Relaxed point defects in SrZn2As2 (Pnma)

Each is one defect in a periodic cell, named by the atoms that it adds and removes. Nearby atoms may have rearranged, and its site needn't be the most stable one. Unless it was free, the lattice is the bulk crystal's, which may come from another functional.

Sr in place of one As atom (As23Sr13Zn24, charge -1), loosely relaxed in r2SCAN:
60
Lattice="-9.9152 0 0 0 0 -10.7067 0 -12.4056 0" pbc="T T T"
As -6.607 -3.166 -10.479
As -6.658 -11.38 -10.411
As -6.562 -7.24 -10.402
Zn -9.031 -7.237 -10.173
Zn -9.07 -3.164 -10.173
Zn -9.034 -11.373 -9.99
Zn -5.55 -1.06 -9.683
Zn -5.511 -9.362 -9.588
Zn -5.549 -5.171 -9.533
As -9.735 -5.2 -8.959
As -9.777 -9.286 -8.875
As -9.75 -1.083 -8.878
Sr -2.569 -7.261 -8.776
Sr -2.558 -3.104 -8.797
Sr -2.706 -11.38 -8.648
Sr -7.38 -3.056 -7.353
As -4.77 -1.083 -7.365
Sr -7.371 -7.308 -7.304
Sr -7.252 -11.389 -7.246
As -4.775 -9.34 -7.195
As -4.747 -5.177 -7.185
Zn -0.539 -5.155 -6.61
Zn -0.552 -9.304 -6.489
Zn -0.551 -0.972 -6.502
Zn -4.11 -3.039 -5.959
Zn -4.136 -7.285 -5.92
As -1.62 -7.181 -5.765
As -1.599 -3.112 -5.781
As -1.704 -11.344 -5.676
Zn -4.252 -11.327 -5.373
As -8.332 -5.166 -5.099
As -8.275 -9.337 -4.993
As -8.242 -0.993 -4.966
Zn -5.862 -5.07 -4.861
Zn -5.651 -0.889 -4.913
Zn -5.71 -9.421 -4.599
Zn -9.396 -7.239 -4.262
Zn -9.378 -3.104 -4.271
Zn -9.487 -11.365 -4.232
As -5.235 -7.104 -3.601
As -5.194 -3.004 -3.594
Sr -2.456 -9.092 -3.507
Sr -2.579 -5.13 -3.465
Sr -2.34 -1.166 -3.53
Sr -5.145 -11.599 -2.344
Sr -7.448 -5.186 -2.036
Sr -7.708 -9.12 -1.907
As -0.268 -7.197 -1.858
As -0.311 -3.149 -1.875
Sr -7.827 -1.257 -1.858
As -0.064 -11.36 -1.732
Zn -2.497 -11.337 -1.574
Zn -4.47 -7.237 -1.265
Zn -4.413 -3.1 -1.264
Zn -0.956 -9.223 -0.456
Zn -0.978 -5.181 -0.538
As -3.428 -9.304 -0.377
As -3.431 -5.175 -0.358
Zn -0.94 -1.106 -0.448
As -3.388 -1.029 -0.376

Sr in place of one As atom (As23Sr13Zn24, charge -3), loosely relaxed in r2SCAN:
60
Lattice="-9.9152 0 0 0 0 -10.7067 0 -12.4056 0" pbc="T T T"
Zn -7.546 -11.358 -10.495
As -6.601 -7.169 -10.428
As -6.595 -3.16 -10.405
Zn -9.084 -7.24 -10.167
Zn -9.088 -3.129 -10.163
Zn -6.331 -9.443 -9.532
Zn -5.583 -5.17 -9.5
Zn -6.346 -0.854 -9.53
As -9.738 -5.197 -8.869
As -9.53 -9.326 -8.804
As -9.583 -1.069 -8.804
Sr -2.229 -11.367 -8.685
Sr -2.567 -7.177 -8.655
Sr -2.539 -3.132 -8.674
As -4.897 -9.296 -7.341
Sr -7.545 -7.201 -7.308
Sr -7.528 -3.109 -7.309
As -4.915 -1.057 -7.328
Sr -7.618 -11.384 -7.208
As -4.884 -5.175 -7.122
Zn -0.638 -9.231 -6.543
Zn -0.679 -5.176 -6.511
Zn -0.651 -1.108 -6.536
Zn -4.187 -11.382 -6.049
Zn -4.265 -7.279 -5.866
Zn -4.252 -3.057 -5.884
As -1.652 -11.375 -5.662
As -1.765 -3.146 -5.654
As -1.782 -7.206 -5.633
As -8.487 -9.277 -5.026
Zn -5.989 -9.276 -5.022
As -8.4 -5.164 -5.037
As -8.496 -1.076 -4.997
Zn -5.988 -1.082 -4.991
Zn -5.917 -5.178 -4.766
Zn -9.501 -7.198 -4.18
Zn -9.518 -3.155 -4.179
Zn -9.437 -11.371 -4.006
As -5.382 -11.371 -3.838
Sr -2.734 -9.274 -3.505
As -5.276 -7.247 -3.463
As -5.263 -3.097 -3.477
Sr -2.721 -1.083 -3.488
Sr -2.621 -5.165 -3.308
Sr -7.563 -9.077 -2.081
Sr -7.554 -1.252 -2.068
Sr -7.563 -5.158 -1.953
As -0.322 -7.21 -1.812
As -0.339 -3.115 -1.817
As -9.564 -11.37 -1.452
Zn -2.131 -11.371 -1.447
Zn -4.408 -7.307 -1.059
Zn -4.429 -3.005 -1.057
Sr -4.97 -11.36 -0.942
Zn -0.971 -5.166 -0.468
Zn -0.691 -9.308 -0.371
Zn -0.73 -1.035 -0.376
As -3.432 -5.153 -0.253
As -3.142 -9.244 -0.129
As -3.205 -1.065 -0.138

Sr in place of one As atom (As23Sr13Zn24, charge +2, atomic moments summing to 0.4 μB), loosely relaxed in r2SCAN:
60
Lattice="-9.9152 0 0 0 0 -10.7067 0 -12.4056 0" pbc="T T T"
As -6.741 -11.375 -10.504
As -6.553 -7.225 -10.398
As -6.533 -3.11 -10.393
Zn -9.023 -7.215 -10.161
Zn -9.007 -3.152 -10.148
Zn -9.115 -11.38 -10.034
Zn -5.567 -0.953 -9.651
Zn -5.576 -9.381 -9.648
Zn -5.523 -5.172 -9.512
As -9.735 -5.181 -8.958
As -9.758 -9.282 -8.869
As -9.747 -1.083 -8.858
Sr -2.531 -7.215 -8.796
Sr -2.531 -3.129 -8.789
Sr -2.652 -11.38 -8.641
Sr -7.436 -11.38 -7.312
Sr -7.44 -7.259 -7.322
Sr -7.428 -3.084 -7.309
As -4.783 -9.324 -7.249
As -4.748 -5.167 -7.158
As -4.814 -1.015 -7.244
Zn -0.497 -5.164 -6.606
Zn -0.619 -9.329 -6.532
Zn -0.619 -0.988 -6.53
Zn -4.074 -7.265 -5.942
Zn -4.076 -3.053 -5.938
As -1.58 -7.195 -5.775
As -1.577 -3.131 -5.779
Zn -4.319 -11.376 -5.665
As -1.749 -11.364 -5.654
As -8.33 -9.34 -4.977
As -8.328 -5.178 -5.036
As -8.343 -1.015 -4.973
Zn -5.853 -9.386 -4.945
Zn -5.876 -5.162 -4.881
Zn -5.865 -0.946 -4.921
Zn -9.506 -11.378 -4.258
Zn -9.419 -7.222 -4.234
Zn -9.418 -3.144 -4.233
As -5.185 -7.331 -3.621
As -5.193 -3 -3.618
Sr -2.291 -9.11 -3.501
Sr -2.543 -5.157 -3.46
Sr -2.241 -1.225 -3.484
Sr -5.094 -11.376 -2.316
Sr -7.454 -5.167 -1.973
Sr -7.777 -9.069 -1.893
Sr -7.795 -1.274 -1.879
As -0.081 -11.358 -1.773
As -0.274 -7.173 -1.826
As -0.265 -3.151 -1.817
Zn -2.437 -11.369 -1.282
Zn -4.478 -7.234 -1.27
Zn -4.467 -3.099 -1.274
Zn -0.999 -5.165 -0.519
As -3.439 -9.32 -0.376
Zn -0.944 -9.187 -0.424
As -3.46 -5.168 -0.383
Zn -0.934 -1.145 -0.398
As -3.428 -1.02 -0.378

Sr in place of one As atom (As23Sr13Zn24, charge +4, atomic moments summing to 0.4 μB), loosely relaxed in r2SCAN:
60
Lattice="-9.9152 0 0 0 0 -10.7067 0 -12.4056 0" pbc="T T T"
As -6.59 -7.327 -10.476
As -6.592 -3.125 -10.448
Zn -9.016 -11.383 -10.256
Zn -9.036 -7.227 -10.18
Zn -9.043 -3.112 -10.185
Zn -5.5 -5.219 -9.581
Zn -5.288 -1.531 -9.297
Zn -5.169 -8.736 -9.232
As -9.604 -9.342 -8.919
As -9.675 -5.17 -8.942
As -9.638 -1.011 -8.929
Sr -2.324 -7.109 -8.764
Sr -2.369 -3.191 -8.779
Sr -2.436 -11.381 -8.632
Sr -7.501 -7.24 -7.28
Sr -7.503 -3.136 -7.284
Sr -7.571 -11.391 -7.202
As -4.808 -5.185 -7.216
As -4.817 -0.97 -7.079
As -4.829 -9.38 -7.031
Zn -0.588 -9.31 -6.579
Zn -0.491 -5.168 -6.56
Zn -0.557 -1.033 -6.561
Zn -4.11 -3.15 -5.95
Zn -4.113 -7.195 -5.917
As -1.619 -7.212 -5.78
As -1.616 -3.118 -5.788
Zn -4.094 -11.381 -5.75
As -1.627 -11.375 -5.672
As -8.411 -9.334 -5.012
As -8.387 -5.178 -5.003
As -8.395 -1.03 -4.996
Zn -5.915 -5.176 -4.883
Zn -5.93 -9.359 -4.689
Zn -5.92 -1.025 -4.747
Zn -9.511 -11.387 -4.178
Zn -9.496 -7.226 -4.235
Zn -9.499 -3.129 -4.219
As -5.225 -7.23 -3.602
As -5.205 -3.117 -3.615
Sr -2.495 -9.132 -3.534
Sr -2.502 -1.195 -3.53
Sr -2.545 -5.156 -3.441
As -5.103 -11.385 -3.329
Sr -7.835 -9.106 -2.098
Sr -7.746 -1.271 -2.076
Sr -7.48 -5.176 -2.005
As -0.418 -11.371 -1.807
As -0.314 -7.195 -1.819
As -0.329 -3.118 -1.811
Zn -2.92 -11.357 -1.403
Zn -4.472 -7.172 -1.275
Zn -4.478 -3.117 -1.272
Zn -0.97 -5.161 -0.532
Zn -0.909 -9.216 -0.443
As -3.43 -5.146 -0.364
Zn -0.957 -1.105 -0.444
Sr -5.662 -11.239 -0.249
As -3.39 -9.21 -0.239
As -3.473 -1.056 -0.247

Sr in place of one As atom (As23Sr13Zn24, charge -2, atomic moments summing to 0.4 μB), loosely relaxed in r2SCAN:
60
Lattice="-9.9152 0 0 0 0 -10.7067 0 -12.4056 0" pbc="T T T"
Zn -7.653 -11.322 -10.412
As -6.586 -7.155 -10.423
As -6.578 -3.139 -10.407
Zn -9.068 -7.236 -10.168
Zn -9.068 -3.122 -10.168
Zn -6.356 -9.42 -9.516
Zn -5.581 -5.157 -9.498
Zn -6.417 -0.861 -9.488
As -9.741 -5.188 -8.885
As -9.521 -9.339 -8.826
As -9.559 -1.051 -8.812
Sr -2.234 -11.383 -8.682
Sr -2.561 -7.182 -8.676
Sr -2.528 -3.163 -8.685
As -4.912 -9.304 -7.324
Sr -7.551 -7.205 -7.285
Sr -7.539 -3.13 -7.287
As -4.921 -1.036 -7.32
Sr -7.616 -11.374 -7.17
As -4.882 -5.169 -7.124
Zn -0.618 -9.243 -6.549
Zn -0.651 -5.17 -6.525
Zn -0.632 -1.1 -6.537
Zn -4.192 -11.373 -6.014
Zn -4.251 -7.285 -5.895
Zn -4.249 -3.047 -5.9
As -1.654 -11.373 -5.658
As -1.756 -7.211 -5.671
As -1.753 -3.137 -5.667
As -8.478 -9.284 -5.007
Zn -5.982 -9.304 -4.987
As -8.412 -5.174 -5.017
As -8.486 -1.07 -4.996
Zn -5.98 -1.043 -4.979
Zn -5.927 -5.175 -4.767
Zn -9.51 -7.216 -4.184
Zn -9.51 -3.145 -4.178
Zn -9.465 -11.373 -4.029
As -5.371 -11.37 -3.762
Sr -2.701 -9.254 -3.494
As -5.259 -7.262 -3.498
As -5.266 -3.083 -3.499
Sr -2.703 -1.099 -3.494
Sr -2.62 -5.169 -3.347
Sr -7.554 -9.072 -2.074
Sr -7.559 -1.24 -2.072
Sr -7.546 -5.151 -1.942
As -0.304 -7.209 -1.814
As -0.311 -3.119 -1.812
As -9.603 -11.361 -1.495
Zn -2.175 -11.376 -1.474
Zn -4.412 -7.332 -1.09
Zn -4.418 -3.017 -1.097
Sr -5.016 -11.395 -0.856
Zn -0.975 -5.166 -0.501
Zn -0.702 -9.289 -0.39
Zn -0.715 -1.043 -0.389
As -3.444 -5.173 -0.29
As -3.151 -9.256 -0.121
As -3.179 -1.089 -0.141

Zn in place of one As atom (As23Sr12Zn25, charge +1), relaxed in r2SCAN:
60
Lattice="-9.9152 0 0 0 0 -10.7067 0 -12.4056 0" pbc="T T T"
As -6.549 -7.227 -10.363
As -6.558 -3.126 -10.376
As -6.618 -11.373 -10.283
Zn -9.019 -7.24 -10.179
Zn -9.022 -3.112 -10.176
Zn -9.071 -11.383 -10.139
Zn -5.505 -1.046 -9.584
Zn -5.514 -9.3 -9.531
Zn -5.492 -5.168 -9.513
As -9.737 -9.311 -8.887
As -9.703 -5.181 -8.911
As -9.754 -1.056 -8.893
Sr -2.545 -11.381 -8.757
Sr -2.449 -7.24 -8.783
Sr -2.472 -3.089 -8.796
Sr -7.422 -11.382 -7.276
Sr -7.481 -7.233 -7.318
Sr -7.455 -3.109 -7.312
As -4.713 -1.086 -7.257
As -4.697 -9.276 -7.205
As -4.716 -5.185 -7.142
Zn -0.566 -9.353 -6.532
Zn -0.489 -5.17 -6.541
Zn -0.559 -0.984 -6.525
Zn -3.982 -7.234 -5.885
Zn -4.007 -3.105 -5.894
Zn -4.22 -11.4 -5.847
As -1.503 -7.247 -5.686
As -1.524 -3.102 -5.705
As -1.679 -11.37 -5.637
As -8.264 -9.34 -4.963
Zn -5.811 -9.235 -4.971
As -8.305 -5.177 -4.985
As -8.274 -1.005 -4.97
Zn -5.8 -1.045 -4.976
Zn -5.853 -5.167 -4.851
Zn -9.357 -3.103 -4.151
Zn -9.405 -11.376 -4.15
Zn -9.347 -7.254 -4.118
Zn -5.318 -11.37 -3.592
As -5.111 -7.266 -3.566
As -5.135 -3.05 -3.578
Sr -2.429 -9.254 -3.369
Sr -2.438 -5.167 -3.415
Sr -2.412 -1.092 -3.401
Sr -7.449 -5.18 -1.931
Sr -7.492 -1.059 -1.866
As -0.242 -11.359 -1.792
Sr -7.495 -9.294 -1.847
As -0.253 -7.239 -1.779
As -0.237 -3.08 -1.791
Zn -4.679 -11.321 -1.262
Zn -4.41 -7.247 -1.18
Zn -4.414 -3.074 -1.192
Zn -0.961 -9.328 -0.5
Zn -0.921 -5.163 -0.521
Zn -0.964 -1.009 -0.518
As -3.392 -5.159 -0.352
As -3.431 -0.966 -0.411
As -3.423 -9.329 -0.349

Zn in place of one As atom (As23Sr12Zn25, charge +3), relaxed in r2SCAN:
60
Lattice="-9.9152 0 0 0 0 -10.7067 0 -12.4056 0" pbc="T T T"
As -6.556 -11.37 -10.39
As -6.547 -7.219 -10.322
As -6.531 -3.117 -10.335
Zn -9.017 -11.373 -10.176
Zn -9.019 -7.231 -10.172
Zn -9.003 -3.116 -10.172
Zn -5.498 -1.028 -9.573
Zn -5.508 -9.304 -9.55
Zn -5.466 -5.168 -9.482
As -9.742 -9.315 -8.903
As -9.722 -5.171 -8.927
As -9.729 -1.039 -8.901
Sr -2.446 -11.379 -8.811
Sr -2.447 -7.204 -8.785
Sr -2.441 -3.116 -8.779
Sr -7.453 -11.376 -7.283
Sr -7.505 -7.212 -7.304
Sr -7.493 -3.126 -7.302
As -4.753 -9.294 -7.157
As -4.753 -1.047 -7.176
As -4.72 -5.178 -7.118
Zn -0.577 -9.33 -6.541
Zn -0.482 -5.167 -6.55
Zn -0.561 -1.003 -6.543
Zn -4.107 -11.376 -5.97
Zn -3.985 -7.228 -5.881
Zn -3.993 -3.115 -5.887
As -1.509 -7.231 -5.704
As -1.51 -3.104 -5.712
As -1.654 -11.375 -5.635
As -8.303 -9.339 -4.972
As -8.312 -5.169 -4.977
As -8.308 -1.003 -4.97
Zn -5.869 -9.2 -4.914
Zn -5.87 -1.118 -4.907
Zn -5.861 -5.17 -4.846
Zn -9.4 -11.374 -4.127
Zn -9.359 -7.236 -4.136
Zn -9.357 -3.111 -4.138
Zn -5.198 -11.385 -3.611
As -5.113 -7.265 -3.562
As -5.114 -3.074 -3.574
Sr -2.349 -9.223 -3.386
Sr -2.435 -5.166 -3.423
Sr -2.324 -1.132 -3.397
Sr -7.539 -9.221 -1.882
Sr -7.44 -5.179 -1.92
Sr -7.521 -1.113 -1.885
As -0.234 -11.355 -1.783
As -0.228 -7.227 -1.78
As -0.209 -3.105 -1.78
Zn -4.478 -11.363 -1.172
Zn -4.458 -7.234 -1.178
Zn -4.431 -3.107 -1.186
Zn -0.946 -9.304 -0.515
Zn -0.936 -5.168 -0.523
Zn -0.91 -1.027 -0.525
As -3.415 -9.308 -0.385
As -3.403 -5.175 -0.366
As -3.39 -1.02 -0.407

Zn in place of one As atom (As23Sr12Zn25, charge -1), relaxed in r2SCAN:
60
Lattice="-9.9152 0 0 0 0 -10.7067 0 -12.4056 0" pbc="T T T"
As -6.58 -7.194 -10.412
As -6.569 -3.118 -10.404
As -6.574 -11.354 -10.321
Zn -9.041 -7.244 -10.18
Zn -9.031 -3.105 -10.177
Zn -9.024 -11.376 -10.146
Zn -5.496 -9.245 -9.584
Zn -5.496 -1.051 -9.585
Zn -5.51 -5.162 -9.52
As -9.733 -9.311 -8.872
As -9.694 -5.179 -8.898
As -9.719 -1.046 -8.864
Sr -2.485 -7.284 -8.754
Sr -2.477 -3.108 -8.753
Sr -2.538 -11.395 -8.743
Sr -7.341 -11.365 -7.259
As -4.73 -9.275 -7.26
Sr -7.403 -7.254 -7.317
Sr -7.397 -3.078 -7.309
As -4.71 -1.072 -7.27
As -4.735 -5.161 -7.161
Zn -0.544 -9.31 -6.481
Zn -0.545 -5.169 -6.538
Zn -0.544 -0.992 -6.475
Zn -4.209 -11.385 -5.856
Zn -4.093 -7.254 -5.891
Zn -4.053 -3.076 -5.887
As -1.605 -7.231 -5.683
As -1.567 -3.097 -5.678
As -1.67 -11.364 -5.626
As -8.273 -9.314 -5.005
As -8.331 -5.155 -5.038
As -8.208 -0.994 -4.984
Zn -5.736 -9.352 -4.805
Zn -5.855 -5.175 -4.831
Zn -5.66 -1.011 -4.818
Zn -9.355 -11.372 -4.158
Zn -9.362 -7.246 -4.182
Zn -9.34 -3.056 -4.174
Zn -5.181 -11.369 -3.587
As -5.196 -7.196 -3.553
As -5.159 -3.154 -3.556
Sr -2.548 -9.268 -3.392
Sr -2.504 -5.178 -3.401
Sr -2.53 -1.078 -3.373
Sr -7.445 -5.154 -1.986
Sr -7.394 -9.271 -1.944
Sr -7.393 -1.042 -1.922
As -0.212 -11.363 -1.795
As -0.238 -7.232 -1.817
As -0.228 -3.09 -1.811
Zn -4.564 -11.399 -1.274
Zn -4.404 -7.255 -1.19
Zn -4.392 -3.118 -1.185
Zn -0.908 -9.31 -0.525
Zn -0.902 -5.17 -0.521
Zn -0.897 -1.026 -0.521
As -3.377 -9.344 -0.361
As -3.371 -5.193 -0.312
As -3.363 -1.042 -0.342

Zn in place of one As atom (As23Sr12Zn25, charge -3), relaxed in r2SCAN:
60
Lattice="-9.9152 0 0 0 0 -10.7067 0 -12.4056 0" pbc="T T T"
As -6.579 -7.218 -10.437
As -6.577 -3.104 -10.429
As -6.555 -11.36 -10.289
Zn -9.044 -7.243 -10.224
Zn -9.042 -3.105 -10.231
Zn -9.009 -11.372 -10.138
Zn -5.498 -9.26 -9.54
Zn -5.557 -5.166 -9.538
Zn -5.499 -1.053 -9.532
As -9.7 -9.286 -8.904
As -9.687 -5.175 -8.9
As -9.702 -1.064 -8.915
Sr -2.562 -11.389 -8.704
Sr -2.503 -7.274 -8.727
Sr -2.506 -3.095 -8.732
Sr -7.411 -7.287 -7.329
Sr -7.408 -3.066 -7.33
Sr -7.33 -11.375 -7.208
As -4.745 -9.296 -7.206
As -4.777 -5.169 -7.185
As -4.74 -1.043 -7.204
Zn -0.523 -9.277 -6.519
Zn -0.598 -5.16 -6.536
Zn -0.506 -1.041 -6.532
Zn -4.13 -7.259 -5.876
Zn -4.121 -3.08 -5.879
As -1.578 -11.371 -5.757
As -1.652 -7.227 -5.676
As -1.645 -3.09 -5.685
Zn -4.122 -11.366 -5.649
As -8.332 -5.172 -5.073
As -8.318 -9.284 -5.048
As -8.31 -1.061 -5.044
Zn -5.847 -5.178 -4.827
Zn -5.784 -9.425 -4.737
Zn -5.778 -0.93 -4.74
Zn -9.381 -11.373 -4.231
Zn -9.379 -7.243 -4.21
Zn -9.375 -3.101 -4.21
Zn -5.228 -11.376 -3.478
As -5.215 -7.211 -3.541
As -5.197 -3.144 -3.547
Sr -2.606 -9.363 -3.389
Sr -2.536 -5.155 -3.401
Sr -2.597 -0.964 -3.388
Sr -7.381 -9.368 -1.975
Sr -7.447 -5.151 -2.011
Sr -7.372 -0.937 -1.967
As -0.255 -3.113 -1.852
As -0.184 -11.372 -1.812
As -0.251 -7.228 -1.847
Zn -4.39 -11.373 -1.287
Zn -4.396 -7.24 -1.19
Zn -4.399 -3.106 -1.191
Zn -0.897 -9.309 -0.54
Zn -0.905 -5.172 -0.533
Zn -0.901 -1.035 -0.538
As -3.347 -9.283 -0.282
As -3.373 -5.175 -0.292
As -3.354 -1.066 -0.286

Zn in place of one As atom (As23Sr12Zn25, charge +2, atomic moments summing to 0.5 μB), relaxed in r2SCAN:
60
Lattice="-9.9152 0 0 0 0 -10.7067 0 -12.4056 0" pbc="T T T"
As -6.577 -11.369 -10.351
As -6.541 -3.12 -10.353
As -6.54 -7.22 -10.345
Zn -9.029 -11.375 -10.163
Zn -9.011 -7.234 -10.175
Zn -9.011 -3.112 -10.174
Zn -5.501 -1.033 -9.576
Zn -5.505 -9.301 -9.547
Zn -5.471 -5.167 -9.494
As -9.73 -9.313 -8.895
As -9.708 -5.176 -8.918
As -9.731 -1.042 -8.897
Sr -2.49 -11.377 -8.78
Sr -2.442 -7.222 -8.783
Sr -2.448 -3.111 -8.783
Sr -7.432 -11.376 -7.287
Sr -7.49 -7.219 -7.311
Sr -7.476 -3.124 -7.306
As -4.719 -9.283 -7.189
As -4.731 -1.058 -7.211
As -4.717 -5.178 -7.126
Zn -0.564 -9.343 -6.537
Zn -0.484 -5.168 -6.545
Zn -0.56 -0.99 -6.538
Zn -4.156 -11.378 -5.901
Zn -3.982 -7.23 -5.884
Zn -3.994 -3.108 -5.889
As -1.503 -7.24 -5.698
As -1.513 -3.101 -5.708
As -1.659 -11.371 -5.631
As -8.283 -9.339 -4.966
Zn -5.84 -9.222 -4.953
As -8.307 -5.17 -4.98
As -8.294 -1.002 -4.973
Zn -5.847 -1.094 -4.947
Zn -5.856 -5.169 -4.843
Zn -9.396 -11.375 -4.13
Zn -9.354 -7.24 -4.13
Zn -9.355 -3.105 -4.145
Zn -5.249 -11.38 -3.608
As -5.11 -7.271 -3.566
As -5.12 -3.062 -3.572
Sr -2.384 -9.227 -3.375
Sr -2.437 -5.171 -3.416
Sr -2.356 -1.121 -3.393
Sr -7.515 -9.241 -1.866
Sr -7.441 -5.176 -1.922
Sr -7.503 -1.094 -1.878
As -0.235 -11.356 -1.783
As -0.232 -7.232 -1.78
As -0.217 -3.093 -1.786
Zn -4.557 -11.361 -1.229
Zn -4.422 -7.242 -1.182
Zn -4.415 -3.1 -1.185
Zn -0.947 -9.31 -0.505
Zn -0.922 -5.166 -0.522
Zn -0.928 -1.02 -0.517
As -3.413 -9.328 -0.37
As -3.387 -5.172 -0.354
As -3.402 -1.002 -0.399

Zn in place of one As atom (As23Sr12Zn25, charge -2, atomic moments summing to 0.4 μB), relaxed in r2SCAN:
60
Lattice="-9.9152 0 0 0 0 -10.7067 0 -12.4056 0" pbc="T T T"
As -6.583 -7.202 -10.424
As -6.577 -3.112 -10.421
As -6.567 -11.359 -10.302
Zn -9.049 -7.247 -10.201
Zn -9.043 -3.102 -10.195
Zn -9.018 -11.373 -10.13
Zn -5.501 -9.253 -9.566
Zn -5.499 -1.055 -9.562
Zn -5.525 -5.161 -9.531
As -9.722 -9.3 -8.881
As -9.695 -5.179 -8.898
As -9.716 -1.053 -8.883
Sr -2.556 -11.391 -8.724
Sr -2.495 -7.286 -8.744
Sr -2.497 -3.092 -8.744
Sr -7.412 -7.274 -7.328
Sr -7.409 -3.068 -7.325
Sr -7.332 -11.371 -7.239
As -4.744 -9.28 -7.234
As -4.759 -5.166 -7.173
As -4.731 -1.058 -7.242
Zn -0.548 -9.31 -6.492
Zn -0.568 -5.172 -6.536
Zn -0.546 -1.031 -6.496
Zn -4.116 -7.255 -5.884
Zn -4.105 -3.074 -5.886
Zn -4.188 -11.372 -5.763
As -1.64 -11.377 -5.685
As -1.633 -7.235 -5.681
As -1.623 -3.108 -5.682
As -8.333 -5.167 -5.057
As -8.305 -9.3 -5.028
As -8.281 -1.037 -5.023
Zn -5.767 -9.381 -4.77
Zn -5.857 -5.173 -4.829
Zn -5.73 -0.964 -4.785
Zn -9.375 -11.376 -4.193
Zn -9.376 -7.245 -4.195
Zn -9.374 -3.09 -4.191
As -5.186 -3.143 -3.553
Zn -5.191 -11.37 -3.523
As -5.21 -7.198 -3.546
Sr -2.593 -9.329 -3.389
Sr -2.524 -5.166 -3.4
Sr -2.58 -1.004 -3.38
Sr -7.378 -9.338 -1.965
Sr -7.452 -5.151 -2.001
Sr -7.369 -0.974 -1.96
As -0.199 -11.367 -1.799
As -0.247 -7.231 -1.832
As -0.244 -3.098 -1.827
Zn -4.474 -11.375 -1.271
Zn -4.402 -7.24 -1.191
Zn -4.397 -3.107 -1.192
Zn -0.904 -9.308 -0.531
Zn -0.902 -5.17 -0.528
Zn -0.901 -1.03 -0.527
As -3.362 -9.303 -0.317
As -3.371 -5.178 -0.306
As -3.36 -1.049 -0.314
